Relaxed surfaces of Bi4O4Se3 (Cm)

Miller indices refer to the conventional cell with roughly a = 13.3 Å, b = 3.9 Å, c = 8.4 Å, beta = 91.5°. A slab's termination, or an adsorbate's site, needn't be the most stable one. Unless it was free, the lattice is the bulk crystal's, which may come from another functional.

A (100) slab (8 Bi, 8 O and 6 Se atoms), relaxed in r2SCAN with the first 7 atoms held:
22
Lattice="3.9259 0 0 0 8.3991 0 0 0 27.0274" pbc="T T F"
Bi 0 4.153 10.963
Bi 0 8.374 11.177
Se 1.963 3.113 13.154
Se 1.963 5.555 13.153
Se 1.963 0.151 13.874
Bi 0 1.941 15.299
Bi 0 6.442 15.358
Se 0 0.264 7.131
Bi 1.963 1.655 8.555
Bi 1.963 6.361 8.729
O 1.963 4.372 9.682
O 0 6.382 9.834
O 1.963 8.289 9.948
O 0 1.924 10.147
O 0 4.364 16.196
O 1.963 1.952 16.604
O 1.963 6.626 16.638
O 0 0.112 16.786
Bi 1.963 4.265 17.727
Bi 1.963 0.105 17.777
Se 0 2.989 19.581
Se 0 5.377 19.678

A (010) slab (24 Bi, 24 O and 18 Se atoms), relaxed in r2SCAN with the first 22 atoms held:
66
Lattice="8.3991 0 0 0.1655 13.2873 0 0 0 24.2748" pbc="T T F"
Bi 0.025 0.004 11.156
Bi 4.246 0.218 11.156
O 2.022 1.142 11.156
O 6.394 1.104 11.156
Se 8.33 3.951 11.156
Se 2.927 4.672 11.156
Se 5.369 4.671 11.156
O 8.482 7.741 11.156
O 4.24 8.128 11.156
Bi 2.122 9.111 11.156
Bi 6.623 9.17 11.156
O 8.399 1.097 13.119
O 4.158 1.484 13.119
Bi 2.04 2.467 13.119
Bi 6.541 2.526 13.119
Bi 0.107 6.648 13.119
Bi 4.329 6.862 13.119
O 6.477 7.748 13.119
O 2.104 7.786 13.119
Se 8.413 10.595 13.119
Se 3.01 11.316 13.119
Se 5.451 11.314 13.119
Se 8.417 3.418 7.008
Bi 0.03 0.679 7.054
Se 5.431 4.751 7.137
Se 3.021 4.773 7.169
Bi 2.169 8.775 7.258
Bi 6.481 8.897 7.342
Bi 4.238 0.221 7.37
O 2.225 1.077 7.418
O 6.23 1.078 7.421
O 8.467 7.893 7.373
O 4.28 8.257 7.635
Se 1.895 11.132 8.698
Se 7.372 11.044 8.784
Se 4.465 11.189 8.94
Bi 2.022 2.56 9.03
Bi 6.419 2.612 8.997
O 0.036 1.053 9.147
Bi 0.084 6.624 9.15
Bi 4.288 6.634 9.106
O 2.025 7.75 9.147
O 4.211 1.44 9.172
O 6.517 7.742 9.162
O 1.943 1.107 15.128
O 6.434 1.098 15.113
O 0.119 7.697 15.127
O 4.294 8.084 15.102
Bi 0.167 13.267 15.125
Bi 2.105 9.204 15.244
Bi 4.371 13.278 15.169
Se 4.382 4.546 15.335
Bi 6.501 9.256 15.277
Se 7.289 4.401 15.491
Se 1.812 4.489 15.577
O 4.197 1.613 16.64
O 8.385 1.249 16.902
Bi 6.398 2.253 16.933
Bi 4.321 6.865 16.905
O 2.308 7.72 16.856
O 6.312 7.721 16.853
Bi 2.087 2.132 17.017
Se 3.103 11.417 17.106
Se 5.514 11.395 17.137
Bi 0.113 7.323 17.221
Se 8.5 10.062 17.267

A (100) slab (16 Bi, 16 O and 12 Se atoms), relaxed in r2SCAN with the first 14 atoms held:
44
Lattice="7.8518 0 0 3.9259 8.3991 0 0 0 27.7485" pbc="T T F"
Bi 3.926 4.246 11.684
Bi 7.852 4.246 11.684
Bi 3.926 0.025 11.898
Bi 7.852 0.025 11.898
Se 1.963 2.844 13.874
Se 5.889 2.844 13.874
Se 5.889 5.286 13.875
Se 9.815 5.286 13.875
Se 5.889 8.248 14.595
Se 9.815 8.248 14.595
Bi 3.926 6.458 16.02
Bi 7.852 6.458 16.02
Bi 3.926 1.957 16.079
Bi 7.852 1.957 16.079
Se 3.926 2.99 7.327
Se 3.926 5.328 7.295
Se 7.852 8.174 7.936
Se 3.926 8.374 8.033
Bi 5.811 6.68 9.245
Bi 9.893 6.68 9.245
Bi 2.023 2.024 9.457
Bi 5.828 2.024 9.457
O 1.974 4.064 10.494
O 5.877 4.064 10.494
O 3.926 2.006 10.705
O 1.969 0.082 10.819
O 5.883 0.082 10.819
O 7.852 2.05 10.811
O 3.926 6.416 10.894
O 7.852 6.419 10.955
O 7.852 4.02 17.093
O 3.926 4.073 17.156
O 1.968 1.889 17.483
O 5.884 1.889 17.483
O 5.91 6.353 17.489
O 9.794 6.353 17.489
O 7.852 8.31 17.545
O 3.926 8.318 17.568
Bi 2.044 4.143 18.395
Bi 5.808 4.143 18.395
Bi 5.893 8.318 18.528
Bi 9.81 8.318 18.528
Se 3.926 5.36 20.419
Se 3.926 2.968 20.467

A (110) slab (12 Bi, 12 O and 9 Se atoms), relaxed in r2SCAN with the first 11 atoms held:
33
Lattice="6.9281 0 0 -0.1003 8.3985 0 0 0 24.5871" pbc="T T F"
Bi 3.982 2.005 11.012
Bi 3.871 6.504 10.995
O 4.899 4.134 11.29
O 5.22 8.38 11.4
Se 1.3 2.86 12.269
Se 1.273 5.301 12.27
Se 1.927 8.271 12.474
O 4.696 1.995 13.27
O 4.68 6.368 13.28
Bi 5.556 4.23 13.531
Bi 5.811 0.011 13.592
Bi 5.056 2.073 7.481
Bi 4.988 6.469 7.496
O 6.192 8.386 7.728
O 5.688 4.166 7.861
Se 2.496 2.868 8.347
Se 2.469 5.261 8.365
Se 3.09 8.253 8.576
O 5.824 2.005 9.493
O 5.819 6.361 9.498
Bi 0.037 0.023 9.75
Bi 6.673 4.223 9.803
Bi 2.902 1.959 14.804
Bi 2.852 6.388 14.813
O 3.798 4.144 15.036
O 3.968 8.378 15.141
Se 0.106 1.528 16.134
Se 0.138 4.435 16.205
Se 0.158 7.001 16.171
O 3.811 2.078 16.786
O 3.83 6.258 16.755
Bi 4.924 0.101 17.137
Bi 4.477 4.22 17.144

A (001) slab (16 Bi, 16 O and 12 Se atoms), relaxed in r2SCAN with the first 22 atoms held:
44
Lattice="3.9259 0 0 0 13.2883 0 0 0 31.3855" pbc="T T F"
Se 1.963 1.936 12.117
Se 0 8.58 12.117
O 0 5.108 13.387
O 1.963 11.752 13.387
Bi 1.963 6.373 13.492
Bi 0 13.017 13.492
Se 1.963 1.907 14.558
Se 0 8.551 14.558
O 1.963 5.46 15.628
O 0 12.105 15.628
Bi 0 4.037 15.757
Bi 1.963 10.681 15.757
Se 1.963 2.59 17.529
Se 0 9.234 17.529
O 0 5.443 17.634
O 1.963 12.087 17.634
Bi 1.963 6.535 17.672
Bi 0 13.179 17.672
Bi 0 4.047 19.656
O 1.963 5.372 19.654
Bi 1.963 10.692 19.656
O 0 12.016 19.654
Bi 1.963 11.553 7.598
O 0 12.852 7.635
Se 0 9.693 8.763
Se 1.963 2.861 9.02
O 0 5.977 9.445
Bi 0 0.549 9.538
O 1.963 12.509 9.51
Bi 1.963 6.998 9.768
Bi 0 4.173 10.88
Bi 1.963 10.952 11.214
O 1.963 5.545 11.321
O 0 12.091 11.442
Se 0 8.609 20.63
Se 1.963 1.827 20.79
O 1.963 11.763 21.621
Bi 0 12.879 21.667
O 0 4.848 21.902
Bi 1.963 6.458 22.045
Se 0 8.307 23.057
Se 1.963 1.856 23.21
Bi 0 4.1 23.863
O 1.963 5.256 23.887
